Relaxed structures: Pm-3m TiIr3(111) on R-3m PtCoO2(0001)

1 cell of TiIr3(111) on 4 of PtCoO2(0001), with [1-10] along [1-210]; the film is strained by +3.7% and +3.7% in the plane and −1.5% along its normal. The learned potential PET-MAD placed the film on the substrate, for up to three pairs of terminations. DFT then relaxed up to 6 Å on each side of the interface, with the rest of the substrate held and the rest of the film rigid, and the same atoms of each slab alone.

The strained slab of Pm-3m TiIr3(111) alone (18 Ir and 6 Ti atoms), relaxed in r2SCAN+rVV10:
24
Lattice="5.6307 0 0 -2.8154 4.8763 0 0 0 24" pbc="T T F"
Ir 1.371 0.827 6.628
Ir 4.265 0.843 6.628
Ir -0.009 3.211 6.627
Ti 2.805 3.244 6.668
Ti -0.006 1.632 8.711
Ir 2.814 1.65 8.721
Ir -1.436 4.049 8.719
Ir 1.419 4.057 8.719
Ir 1.405 2.442 10.908
Ir 4.21 2.442 10.908
Ir 2.808 4.876 10.908
Ti 2.802 0.003 10.955
Ir 1.398 0.816 13.087
Ir 4.216 0.817 13.087
Ir -0.009 3.253 13.088
Ti 2.807 3.253 13.088
Ti -0.018 1.63 15.341
Ir 2.807 1.629 15.285
Ir -1.415 4.069 15.285
Ir 1.397 4.068 15.285
Ti 2.81 0.005 17.314
Ir -0.01 0.04 17.403
Ir -1.379 2.42 17.402
Ir 1.36 2.418 17.401
